Relaxed structures from a DFT study of Si substituting for Co at the coincidence interface of B20 CoSi(001) with O-terminated α-quartz SiO2(0001)

They can include metastable forms and reference structures, such as a clean host or a free molecule. Learned potentials proposed many of the starting structures, and made any amorphous part.

A slab (Co81O84Si116, net moment 13.2 μB), relaxed in r2SCAN with the first 53 atoms held:
281
Lattice="8.7644 0 0 -4.3822 17.5288 0 0 0 35.24" pbc="T T F"
Si 1.779 1.91 15.223
Si 1.935 6.838 15.227
Si 5.923 9.866 15.174
Si 1.665 12.05 15.224
Si -2.712 14.77 15.237
Si 5.79 0.029 15.268
Si 5.902 5.007 15.296
O 5.599 11.293 15.894
O 2.257 5.487 15.989
O 2.32 0.68 16.086
O -2.026 13.551 16.119
O 5.605 1.396 16.151
O 0.958 2.953 16.174
O -3.425 15.816 16.23
O 1.158 16.252 16.186
O 5.63 6.295 16.271
O 6.083 8.739 16.335
O 1.351 13.187 16.349
O 1.503 8 16.36
O 1.635 10.843 16.373
O 6.093 3.86 16.478
Si -2.283 12.115 17.011
Si 5.41 2.585 17.376
Si 5.689 7.503 17.513
Co 2.191 9.478 17.699
Si 1.246 11.928 17.727
Si 1.324 3.064 17.773
Si 1.353 16.142 17.834
Si -3.097 16.15 17.826
Co 2.169 0.791 17.932
Co 6.529 5.221 17.875
Co 2.159 5.287 17.875
Si 1.224 7.343 17.906
Co -2.199 9.685 18.043
Co 2.145 14.01 18.05
Co 6.538 0.801 18.093
Co -2.212 14.024 18.121
Si -0.047 0.686 18.599
Si -0.047 5.081 18.567
Si -0.059 9.455 18.641
Si 4.325 13.792 18.649
Co 3.506 2.916 18.703
Si 4.292 5.077 18.677
Si 4.324 9.534 18.676
Co -0.844 11.763 18.687
Si 4.316 0.619 18.761
Co 7.871 2.94 18.836
Co -0.959 7.318 18.767
Co 3.523 7.393 18.766
Si -0.055 13.936 18.759
Co 3.342 11.687 18.855
Co -0.933 16.084 18.909
Co 3.48 16.097 18.883
O 3.846 3.482 6.539
O -0.756 5.765 6.503
O 3.685 8.12 6.612
O -0.449 11.101 6.555
O -0.426 16.076 6.579
O 7.14 1.262 6.732
O 3.519 12.857 6.782
O 6.398 2.261 7.751
O 1.089 4.446 7.757
O 1.149 9.529 7.796
O 1.084 14.442 7.932
O 2.405 15.056 7.935
O 2.39 5.027 8.03
Si -0.181 5.531 7.993
Si 3.533 3.783 8.101
Si 3.532 8.795 8.071
O 2.458 10.094 8.078
Si -0.073 10.656 8.058
Si 3.467 13.76 8.115
Si -0.101 15.625 8.09
Si 7.651 1.361 8.268
O 4.853 14.475 8.536
O 0.301 1.998 8.614
O 4.869 9.464 8.671
O 0.432 6.814 8.753
O -1.311 9.953 8.811
O 2.895 2.535 8.918
O 4.762 4.419 8.931
O 7.418 4.907 8.926
O -1.333 14.92 8.854
O 0.47 11.82 9.033
O 0.45 16.811 9.041
O 3.005 7.64 9.077
O 7.363 0.18 9.316
O 2.986 12.825 9.346
Si 6.142 9.563 9.65
Si -2.714 14.597 9.607
Si 1.509 2.197 9.673
Si 6.117 4.526 9.796
Si 1.615 7.197 9.771
Si 1.658 12.228 10.034
Si 1.664 17.112 10.049
O 6.434 8.152 10.387
O -2.514 13.217 10.431
O 1.643 0.834 10.507
O 6.43 3.107 10.526
O 1.17 3.402 10.695
O 1.102 8.453 10.651
O -3.092 15.749 10.674
O 1.899 5.968 10.78
O 5.806 10.652 10.805
O 2.118 15.773 10.825
O 5.869 5.64 10.95
O 2.113 10.933 10.89
O 5.529 0.691 11.114
O 1.069 13.339 11.062
Si -2.839 12.087 11.518
Si -2.984 17.122 11.495
Si 1.471 4.673 11.627
Si 6.085 7.114 11.561
Si 1.506 9.648 11.633
Si 5.978 2.115 11.723
Si 1.543 14.666 11.844
O 4.732 7.597 12.31
O 4.552 12.43 12.31
O 0.101 4.941 12.449
O 0.13 10.048 12.373
O 4.407 17.284 12.363
O 4.73 2.75 12.513
O -1.694 17.084 12.466
O -1.657 12.006 12.64
O 0.271 15.272 12.618
O 7.235 1.896 12.723
O 2.69 4.417 12.652
O -1.486 7.052 12.67
O 2.622 9.19 12.7
O 2.718 14.29 12.892
Si 8.18 0.797 13.449
Si 3.839 8.403 13.371
Si -0.637 11.011 13.387
Si -0.65 16.326 13.415
Si 3.779 3.596 13.491
Si -0.538 6.01 13.468
Si 3.832 13.283 13.467
O 0.698 1.523 14.086
O 0.285 17.455 14.109
O 0.655 6.791 14.223
O 4.751 9.492 14.162
O 0.442 11.906 14.204
O 4.721 4.652 14.303
O 4.941 14.138 14.266
O -1.427 10.051 14.434
O 3.054 2.633 14.541
O 3.24 7.38 14.455
O 3.068 12.246 14.478
O -1.494 15.452 14.476
O 7.267 0.055 14.585
O 7.304 5.209 14.552
Co 1.256 2.037 20.022
Si 6.485 4.249 20.019
Si 2.148 4.276 20.014
Co 5.619 6.392 20.028
Si 2.135 8.649 20.027
Co 1.221 10.75 19.992
Co 5.628 2.051 20.088
Co 1.256 6.411 20.054
Si 6.478 8.624 20.066
Co 5.622 10.803 20.114
Si -2.288 12.989 20.095
Si 2.105 13.038 20.115
Co -3.17 15.175 20.119
Si -2.278 17.417 20.117
Si 2.139 17.421 20.138
Co 1.241 15.198 20.168
Si 3.48 2.072 20.883
Si 7.88 2.069 20.916
Co 0.032 4.197 20.946
Si -0.894 6.428 20.859
Si 3.494 6.446 20.873
Si -0.917 10.83 20.857
Si 3.486 10.823 20.912
Co 4.38 4.183 20.958
Co 0.004 8.583 20.965
Co 4.383 8.581 20.975
Co -0.005 12.95 20.987
Co 4.365 12.952 21.027
Si -0.918 15.206 20.966
Si 3.491 15.218 20.953
Co 0.004 17.356 21.044
Co 4.386 17.368 21.012
Co 2.18 5.116 22.209
Co 6.556 5.116 22.197
Co -2.214 9.499 22.223
Co 2.172 9.524 22.209
Co 2.17 0.77 22.259
Co 6.552 0.754 22.285
Si 1.299 2.886 22.297
Si 5.684 2.881 22.316
Si 5.693 7.248 22.272
Si 1.307 7.251 22.265
Si 1.283 11.64 22.298
Si 5.693 11.641 22.329
Co -2.234 13.884 22.264
Co 2.187 13.878 22.264
Si -3.104 16.035 22.335
Si 1.302 16.039 22.375
Si -0.074 5.082 23.075
Si 4.316 5.077 23.085
Co -0.945 7.318 23.124
Co 3.448 7.306 23.126
Si 4.323 9.45 23.117
Si -0.096 9.47 23.096
Si -0.083 13.843 23.115
Si -0.088 0.7 23.163
Si 4.289 0.691 23.192
Co 3.434 2.938 23.179
Co 7.827 2.946 23.173
Co -0.941 11.681 23.165
Co 3.411 11.698 23.178
Si 4.308 13.836 23.159
Co -0.982 16.111 23.165
Co 3.435 16.096 23.237
Co 1.242 6.384 24.4
Co 5.634 6.383 24.413
Si 2.147 8.61 24.437
Co 1.268 10.728 24.411
Co 1.218 2.012 24.464
Co 5.593 2.023 24.47
Si 2.118 4.251 24.485
Si 6.511 4.257 24.512
Si 6.519 8.624 24.509
Co 5.627 10.757 24.463
Si -2.259 12.991 24.546
Co 1.258 15.126 24.456
Co -3.178 15.166 24.485
Si 2.108 12.969 24.584
Si -2.291 17.381 24.609
Si 2.081 17.381 24.658
Si -0.96 15.149 25.176
Si 3.469 2.087 25.326
Si 7.839 2.106 25.328
Co -0.002 4.238 25.327
Co 4.381 4.232 25.33
Si -0.874 6.465 25.298
Si 3.521 6.454 25.3
Co -0.006 8.61 25.291
Co 4.39 8.554 25.335
Co -0.073 13.026 25.303
Si 3.498 10.827 25.351
Si -0.818 10.864 25.417
Co 4.394 12.928 25.375
Si 3.506 15.077 25.377
Co 4.31 17.388 25.404
Co -0.069 17.332 25.469
Co 2.23 9.44 26.546
Co 2.177 5.172 26.566
Co 6.557 5.209 26.601
Si 1.297 7.338 26.629
Co -2.196 9.522 26.615
Co 2.167 0.831 26.692
Co -2.271 13.913 26.744
Co 2.103 16.118 26.709
Co 6.538 0.94 26.758
Co 2.093 13.65 26.771
Si 1.272 3.007 26.892
Si 5.658 7.302 26.926
Co 1.088 11.473 26.85
Si 5.697 11.633 26.944
Si 5.656 3.066 26.963
Co 0.13 15.09 27.064
Co -3.944 16.009 27.296
Co 3.454 3.046 27.45
Si -1.674 16.28 27.362
Si 4.365 0.948 27.458
Si 0.008 0.959 27.516
Co 7.852 3.054 27.453
Si 4.318 5.184 27.515
Co 3.413 7.311 27.479
Co -0.854 7.362 27.476
Si 4.36 9.444 27.52
Si -0.068 9.503 27.531
Co 3.454 11.58 27.494
Si -0.071 5.132 27.585
Si -0.341 12.999 27.596
Si 4.3 13.721 27.593
Si 2.941 16.929 28.557
Si 1.654 6.339 28.745
Si 1.938 10.407 28.738

A slab (Co80O84Si117, net moment 14.4 μB), relaxed in r2SCAN with the first 53 atoms held:
281
Lattice="8.7644 0 0 -4.3822 17.5288 0 0 0 35.24" pbc="T T F"
Si 1.779 1.91 15.223
Si 1.935 6.838 15.227
Si 5.923 9.866 15.174
Si 1.665 12.05 15.224
Si -2.712 14.77 15.237
Si 5.79 0.029 15.268
Si 5.902 5.007 15.296
O 5.599 11.293 15.894
O 2.257 5.487 15.989
O 2.32 0.68 16.086
O -2.026 13.551 16.119
O 5.605 1.396 16.151
O 0.958 2.953 16.174
O -3.425 15.816 16.23
O 1.158 16.252 16.186
O 5.63 6.295 16.271
O 6.083 8.739 16.335
O 1.351 13.187 16.349
O 1.503 8 16.36
O 1.635 10.843 16.373
O 6.093 3.86 16.478
Si -2.283 12.115 17.011
Si 5.41 2.585 17.376
Si 5.689 7.503 17.513
Co 2.191 9.478 17.699
Si 1.246 11.928 17.727
Si 1.324 3.064 17.773
Si 1.353 16.142 17.834
Si -3.097 16.15 17.826
Co 2.169 0.791 17.932
Co 6.529 5.221 17.875
Co 2.159 5.287 17.875
Si 1.224 7.343 17.906
Co -2.199 9.685 18.043
Co 2.145 14.01 18.05
Co 6.538 0.801 18.093
Co -2.212 14.024 18.121
Si -0.047 0.686 18.599
Si -0.047 5.081 18.567
Si -0.059 9.455 18.641
Si 4.325 13.792 18.649
Co 3.506 2.916 18.703
Si 4.292 5.077 18.677
Si 4.324 9.534 18.676
Co -0.844 11.763 18.687
Si 4.316 0.619 18.761
Co 7.871 2.94 18.836
Co -0.959 7.318 18.767
Co 3.523 7.393 18.766
Si -0.055 13.936 18.759
Co 3.342 11.687 18.855
Co -0.933 16.084 18.909
Co 3.48 16.097 18.883
O 3.844 3.489 6.536
O -0.764 5.774 6.504
O 3.688 8.123 6.607
O -0.445 11.116 6.554
O -0.414 16.074 6.571
O 7.14 1.262 6.729
O 3.518 12.845 6.782
O 6.398 2.261 7.748
O 1.09 4.451 7.74
O 1.152 9.533 7.783
O 1.087 14.439 7.923
O 2.408 15.052 7.934
O 2.388 5.026 8.041
Si -0.182 5.531 7.991
Si 3.531 3.782 8.1
Si 3.532 8.795 8.068
O 2.458 10.094 8.08
Si -0.072 10.656 8.054
Si 3.469 13.754 8.112
Si -0.097 15.621 8.083
Si 7.651 1.361 8.265
O 4.856 14.466 8.529
O 0.301 1.997 8.612
O 4.869 9.463 8.671
O 0.431 6.809 8.758
O -1.312 9.947 8.798
O -1.331 14.914 8.842
O 2.894 2.529 8.91
O 4.758 4.416 8.934
O 7.416 4.903 8.919
O 0.469 11.812 9.04
O 0.449 16.805 9.039
O 3.004 7.637 9.07
O 7.362 0.179 9.311
O 2.986 12.823 9.345
Si 6.145 9.565 9.645
Si -2.712 14.601 9.6
Si 1.508 2.204 9.67
Si 6.117 4.525 9.793
Si 1.615 7.202 9.771
Si 1.657 12.229 10.036
Si 1.662 17.112 10.046
O 6.436 8.157 10.389
O -2.512 13.232 10.441
O 1.639 0.855 10.525
O 6.431 3.108 10.526
O 1.102 8.469 10.636
O -3.091 15.767 10.649
O 1.171 3.425 10.673
O 1.9 5.987 10.796
O 5.813 10.661 10.793
O 2.119 15.776 10.826
O 5.872 5.643 10.944
O 2.117 10.942 10.901
O 5.527 0.692 11.108
O 1.066 13.345 11.057
Si -2.834 12.091 11.517
Si -2.982 17.126 11.493
Si 1.474 4.68 11.625
Si 6.089 7.115 11.559
Si 1.509 9.651 11.631
Si 5.981 2.113 11.721
Si 1.546 14.668 11.843
O 4.738 7.593 12.314
O 4.557 12.424 12.313
O 0.133 10.044 12.377
O 4.412 17.274 12.368
O 4.736 2.747 12.518
O 0.106 4.936 12.454
O -1.689 17.076 12.458
O 2.695 4.411 12.644
O -1.652 12.005 12.638
O 0.278 15.27 12.625
O 7.24 1.889 12.716
O -1.48 7.05 12.665
O 2.624 9.182 12.694
O 2.724 14.286 12.886
Si 8.182 0.792 13.448
Si 3.842 8.4 13.37
Si -0.635 11.009 13.387
Si -0.648 16.325 13.415
Si 3.781 3.595 13.49
Si -0.536 6.008 13.468
Si 3.834 13.28 13.466
O 0.699 1.52 14.086
O 0.284 17.456 14.11
O 0.655 6.79 14.223
O 4.751 9.492 14.162
O 0.442 11.906 14.204
O 4.721 4.652 14.303
O 4.941 14.137 14.266
O -1.427 10.051 14.434
O 3.053 2.633 14.54
O 3.241 7.379 14.456
O 3.068 12.245 14.478
O -1.495 15.453 14.475
O 7.267 0.054 14.585
O 7.303 5.21 14.551
Co 1.251 2.033 20.027
Si 6.472 4.244 20.009
Si 2.145 4.275 20.02
Co 5.616 6.388 20.036
Si 2.136 8.648 20.029
Co 1.226 10.753 19.984
Co 5.618 2.048 20.091
Co 1.249 6.403 20.057
Si 6.476 8.622 20.064
Co 5.625 10.807 20.113
Si -2.282 12.991 20.095
Si 2.113 13.042 20.112
Co -3.163 15.183 20.124
Si -2.278 17.416 20.12
Si 2.131 17.415 20.129
Co 1.24 15.195 20.167
Si 3.473 2.074 20.891
Si 7.873 2.069 20.905
Si -0.901 6.434 20.86
Si 3.489 6.449 20.879
Si -0.911 10.83 20.851
Si 3.487 10.821 20.914
Si 3.491 15.209 20.947
Co 0.02 4.187 20.971
Co 4.369 4.192 20.952
Co -0.005 8.579 20.954
Co 4.388 8.582 20.967
Co 0.013 12.946 20.997
Co 4.368 12.959 21.015
Si -0.91 15.206 20.971
Co 0.009 17.354 21.048
Co 4.377 17.357 21.038
Co 2.171 5.117 22.217
Co 6.553 5.11 22.185
Co -2.205 9.498 22.215
Co 2.161 9.505 22.201
Co 2.163 0.758 22.264
Co 6.567 0.762 22.278
Si 1.303 2.882 22.312
Si 5.658 2.889 22.299
Si 5.682 7.247 22.278
Si 1.302 7.253 22.264
Si 1.308 11.631 22.295
Si 5.698 11.644 22.319
Co -2.21 13.876 22.269
Co 2.193 13.889 22.279
Si -3.086 16.022 22.348
Si 1.297 16.033 22.375
Si -0.081 5.088 23.088
Si 4.301 5.076 23.098
Co -0.953 7.313 23.118
Co 3.441 7.31 23.137
Si -0.081 9.465 23.08
Si 4.317 9.453 23.097
Si -0.063 13.836 23.135
Si -0.074 0.696 23.174
Si 4.266 0.69 23.186
Co 3.43 2.937 23.183
Co 7.783 2.955 23.16
Co -0.929 11.702 23.168
Co 3.449 11.698 23.164
Si 4.335 13.83 23.162
Co -0.963 16.095 23.2
Co 3.423 16.074 23.21
Co 5.59 2.015 24.426
Co 1.239 6.391 24.406
Co 5.619 6.384 24.426
Si 2.122 8.643 24.413
Co 5.639 10.749 24.443
Co 1.233 10.78 24.409
Co 1.234 2.026 24.472
Si 2.111 4.25 24.513
Si 6.491 4.266 24.528
Si 6.508 8.61 24.501
Si 2.161 12.981 24.545
Co -3.136 15.144 24.493
Co 1.286 15.11 24.484
Si -2.231 12.989 24.572
Si -2.289 17.377 24.628
Si 2.098 17.388 24.607
Si -0.911 15.13 25.225
Si 7.864 2.101 25.302
Co -0.025 4.245 25.337
Si -0.888 6.463 25.304
Si 3.502 6.465 25.314
Co -0.042 8.612 25.273
Si -0.872 10.832 25.327
Si 3.539 10.818 25.321
Si 3.459 2.081 25.356
Co 4.354 4.242 25.356
Co 4.385 8.568 25.351
Co 0.01 12.948 25.388
Co 4.418 12.924 25.393
Si 3.55 15.131 25.395
Co 4.3 17.384 25.369
Co -0.04 17.343 25.475
Co 2.131 9.541 26.488
Co 6.465 0.992 26.648
Co 2.158 5.201 26.614
Co 6.531 5.213 26.62
Si 1.292 7.365 26.564
Co -2.141 9.519 26.623
Co 2.137 0.79 26.724
Co 2.205 13.754 26.743
Co -2.215 13.91 26.775
Co 2.189 16.264 26.788
Si 1.238 2.968 26.903
Si 5.647 7.303 26.933
Si 1.288 11.591 26.855
Si 5.748 11.616 26.924
Si 5.608 3.086 27.014
Co 0.213 15.1 27.133
Si -0.129 0.839 27.44
Co 7.817 2.998 27.443
Co -3.933 16.006 27.353
Si -1.64 16.272 27.38
Si 4.353 0.914 27.509
Co 3.414 3.038 27.482
Si 4.282 5.203 27.542
Co -0.834 7.324 27.51
Si 4.458 9.475 27.478
Co 3.471 11.516 27.505
Si -0.106 5.06 27.583
Co 3.336 7.429 27.556
Si -0.016 9.424 27.561
Si 4.398 13.609 27.635
Si -0.373 12.994 27.753
Si 2.788 15.145 28.611
Si 1.373 6.508 28.739
Si 2.44 9.605 28.782

A slab (Co80O84Si117, net moment 15 μB), relaxed in r2SCAN with the first 53 atoms held:
281
Lattice="8.7644 0 0 -4.3822 17.5288 0 0 0 35.24" pbc="T T F"
Si 1.779 1.91 15.223
Si 1.935 6.838 15.227
Si 5.923 9.866 15.174
Si 1.665 12.05 15.224
Si -2.712 14.77 15.237
Si 5.79 0.029 15.268
Si 5.902 5.007 15.296
O 5.599 11.293 15.894
O 2.257 5.487 15.989
O 2.32 0.68 16.086
O -2.026 13.551 16.119
O 5.605 1.396 16.151
O 0.958 2.953 16.174
O -3.425 15.816 16.23
O 1.158 16.252 16.186
O 5.63 6.295 16.271
O 6.083 8.739 16.335
O 1.351 13.187 16.349
O 1.503 8 16.36
O 1.635 10.843 16.373
O 6.093 3.86 16.478
Si -2.283 12.115 17.011
Si 5.41 2.585 17.376
Si 5.689 7.503 17.513
Co 2.191 9.478 17.699
Si 1.246 11.928 17.727
Si 1.324 3.064 17.773
Si 1.353 16.142 17.834
Si -3.097 16.15 17.826
Co 2.169 0.791 17.932
Co 6.529 5.221 17.875
Co 2.159 5.287 17.875
Si 1.224 7.343 17.906
Co -2.199 9.685 18.043
Co 2.145 14.01 18.05
Co 6.538 0.801 18.093
Co -2.212 14.024 18.121
Si -0.047 0.686 18.599
Si -0.047 5.081 18.567
Si -0.059 9.455 18.641
Si 4.325 13.792 18.649
Co 3.506 2.916 18.703
Si 4.292 5.077 18.677
Si 4.324 9.534 18.676
Co -0.844 11.763 18.687
Si 4.316 0.619 18.761
Co 7.871 2.94 18.836
Co -0.959 7.318 18.767
Co 3.523 7.393 18.766
Si -0.055 13.936 18.759
Co 3.342 11.687 18.855
Co -0.933 16.084 18.909
Co 3.48 16.097 18.883
O 3.847 3.493 6.537
O -0.761 5.771 6.503
O 3.689 8.129 6.611
O -0.45 11.118 6.559
O -0.417 16.082 6.576
O 7.136 1.267 6.731
O 3.515 12.852 6.784
O 6.391 2.262 7.752
O 1.086 4.449 7.751
O 1.146 9.533 7.788
O 1.081 14.441 7.927
O 2.401 15.055 7.935
O 2.386 5.028 8.036
Si -0.185 5.532 7.992
Si 3.53 3.784 8.1
Si 3.528 8.8 8.072
O 2.452 10.097 8.08
Si -0.077 10.659 8.058
Si 3.463 13.759 8.115
Si -0.102 15.624 8.088
Si 7.646 1.363 8.268
O 4.849 14.473 8.537
O 0.295 2.001 8.617
O 4.861 9.47 8.679
O 0.427 6.813 8.757
O -1.317 9.949 8.802
O -1.338 14.917 8.842
O 2.89 2.532 8.909
O 4.755 4.417 8.938
O 7.413 4.906 8.922
O 0.464 11.813 9.045
O 0.445 16.806 9.047
O 3 7.64 9.072
O 7.359 0.178 9.311
O 2.981 12.824 9.345
Si 6.141 9.565 9.649
Si -2.716 14.599 9.604
Si 1.506 2.201 9.671
Si 6.114 4.526 9.796
Si 1.612 7.2 9.771
Si 1.656 12.226 10.038
Si 1.663 17.11 10.05
O 6.432 8.153 10.387
O -2.513 13.224 10.434
O 1.642 0.843 10.512
O 6.43 3.107 10.525
O 1.1 8.461 10.645
O 1.172 3.412 10.687
O -3.089 15.757 10.666
O 1.898 5.978 10.787
O 5.814 10.657 10.805
O 2.121 15.772 10.826
O 5.87 5.641 10.95
O 2.118 10.936 10.897
O 5.531 0.69 11.115
O 1.068 13.34 11.065
Si -2.837 12.091 11.519
Si -2.985 17.126 11.494
Si 1.472 4.677 11.627
Si 6.086 7.115 11.561
Si 1.506 9.65 11.633
Si 5.979 2.115 11.723
Si 1.543 14.668 11.845
O 4.733 7.596 12.312
O 4.551 12.432 12.309
O 0.129 10.051 12.372
O 4.406 17.284 12.361
O 4.729 2.75 12.512
O 0.102 4.94 12.451
O -1.696 17.085 12.466
O 2.692 4.418 12.649
O -1.657 12.01 12.644
O 0.271 15.276 12.616
O 7.235 1.897 12.724
O -1.484 7.053 12.668
O 2.618 9.184 12.701
O 2.717 14.291 12.895
Si 8.18 0.797 13.449
Si 3.839 8.402 13.372
Si -0.638 11.012 13.387
Si -0.651 16.328 13.415
Si 3.779 3.596 13.49
Si -0.538 6.01 13.468
Si 3.831 13.283 13.467
O 0.698 1.521 14.087
O 0.284 17.456 14.11
O 0.655 6.791 14.222
O 4.75 9.492 14.162
O 0.441 11.907 14.205
O 4.722 4.651 14.303
O 4.941 14.137 14.267
O -1.428 10.051 14.433
O 3.053 2.633 14.539
O 3.242 7.379 14.457
O 3.068 12.245 14.477
O -1.494 15.451 14.475
O 7.267 0.054 14.585
O 7.304 5.211 14.552
Co 1.257 2.039 20.023
Si 2.149 4.277 20.02
Si 6.489 4.252 20.026
Co 5.62 6.39 20.034
Si 2.134 8.645 20.029
Co 1.22 10.749 19.99
Co 5.629 2.059 20.085
Co 1.26 6.41 20.059
Si 6.476 8.62 20.069
Co 5.619 10.8 20.111
Si -2.292 12.986 20.088
Si 2.104 13.04 20.112
Co -3.168 15.181 20.115
Si -2.276 17.419 20.113
Si 2.138 17.424 20.133
Co 1.238 15.198 20.164
Si -0.92 10.823 20.85
Si 3.482 2.079 20.886
Si 7.884 2.077 20.915
Si -0.892 6.425 20.865
Si 3.495 6.446 20.88
Si 3.482 10.82 20.907
Si 3.487 15.214 20.948
Co 0.035 4.197 20.954
Co 4.38 4.189 20.966
Co 0.006 8.577 20.963
Co 4.38 8.576 20.978
Co -0.006 12.95 20.985
Co 4.356 12.952 21.017
Si -0.915 15.209 20.97
Co 0.002 17.356 21.042
Co 4.39 17.368 21.01
Co 2.185 5.118 22.223
Co 6.561 5.116 22.21
Co -2.219 9.491 22.225
Co 2.171 9.525 22.215
Co -2.23 13.876 22.246
Co 2.175 0.763 22.252
Co 6.558 0.765 22.27
Si 1.308 2.889 22.307
Si 5.685 2.888 22.322
Si 1.306 7.246 22.278
Si 5.692 7.244 22.288
Si 1.287 11.646 22.284
Si 5.677 11.632 22.309
Co 2.17 13.875 22.265
Si -3.079 16.035 22.323
Si 1.289 16.033 22.367
Si -0.07 0.7 23.148
Si -0.068 5.077 23.092
Si 4.321 5.08 23.105
Co -0.942 7.314 23.146
Co 3.445 7.307 23.148
Si 4.316 9.441 23.118
Si -0.087 9.457 23.077
Co -0.952 11.68 23.133
Si -0.097 13.841 23.132
Si 4.308 13.85 23.127
Si 4.295 0.709 23.169
Co 3.44 2.939 23.178
Co 7.833 2.939 23.192
Co 3.402 11.712 23.183
Co -0.957 16.102 23.204
Co 3.423 16.099 23.18
Co 1.25 6.382 24.425
Co 5.642 6.387 24.446
Co 1.262 10.758 24.393
Co -3.137 15.166 24.431
Co 1.232 2.007 24.472
Co 5.626 2.02 24.474
Si 2.135 4.245 24.51
Si 6.521 4.255 24.523
Si 2.15 8.632 24.453
Si 6.507 8.613 24.531
Co 5.599 10.755 24.455
Si -2.285 13.002 24.482
Co 1.218 15.134 24.489
Si 2.085 12.986 24.625
Si -2.29 17.361 24.598
Si 2.104 17.399 24.556
Si -0.846 10.803 25.243
Si 7.844 2.038 25.336
Si 3.51 2.079 25.342
Si -0.864 6.46 25.329
Si 3.529 6.457 25.329
Co -0.01 8.638 25.309
Si 3.469 10.857 25.341
Co -0.122 12.971 25.31
Co 4.369 12.963 25.328
Si 3.55 15.185 25.262
Co 0.004 4.203 25.354
Co 4.396 4.235 25.353
Co 4.384 8.579 25.38
Si -0.97 15.161 25.352
Co -0.048 17.335 25.418
Co 4.317 17.349 25.38
Co 2.186 5.166 26.605
Co 6.578 5.181 26.628
Si 1.327 7.361 26.604
Co 2.198 9.525 26.56
Co -2.148 9.581 26.643
Co -2.254 13.768 26.65
Co 6.563 0.674 26.725
Co 2.214 0.785 26.661
Co 2.309 14.007 26.672
Si 5.559 11.587 26.804
Si 1.169 15.989 26.751
Si 1.315 2.956 26.869
Si 5.693 2.967 26.9
Co 1.21 11.752 26.904
Si 5.676 7.314 26.952
Co -3.256 16.041 27.164
Si -0.959 12.045 27.428
Si 0.074 0.845 27.476
Co 7.865 2.918 27.452
Co 3.497 3.023 27.461
Si 4.343 5.176 27.529
Co 3.413 7.333 27.512
Co -0.819 7.368 27.505
Co 3.452 11.702 27.513
Si 4.438 13.844 27.526
Co 0.011 14.177 27.52
Si 3.33 16.243 27.535
Si 4.414 0.921 27.588
Si -0.083 5.046 27.601
Si 0.025 9.514 27.566
Si 4.322 9.485 27.568
Si -1.077 16.311 27.677
Si 1.449 6.444 28.743
Si 1.985 10.443 28.749
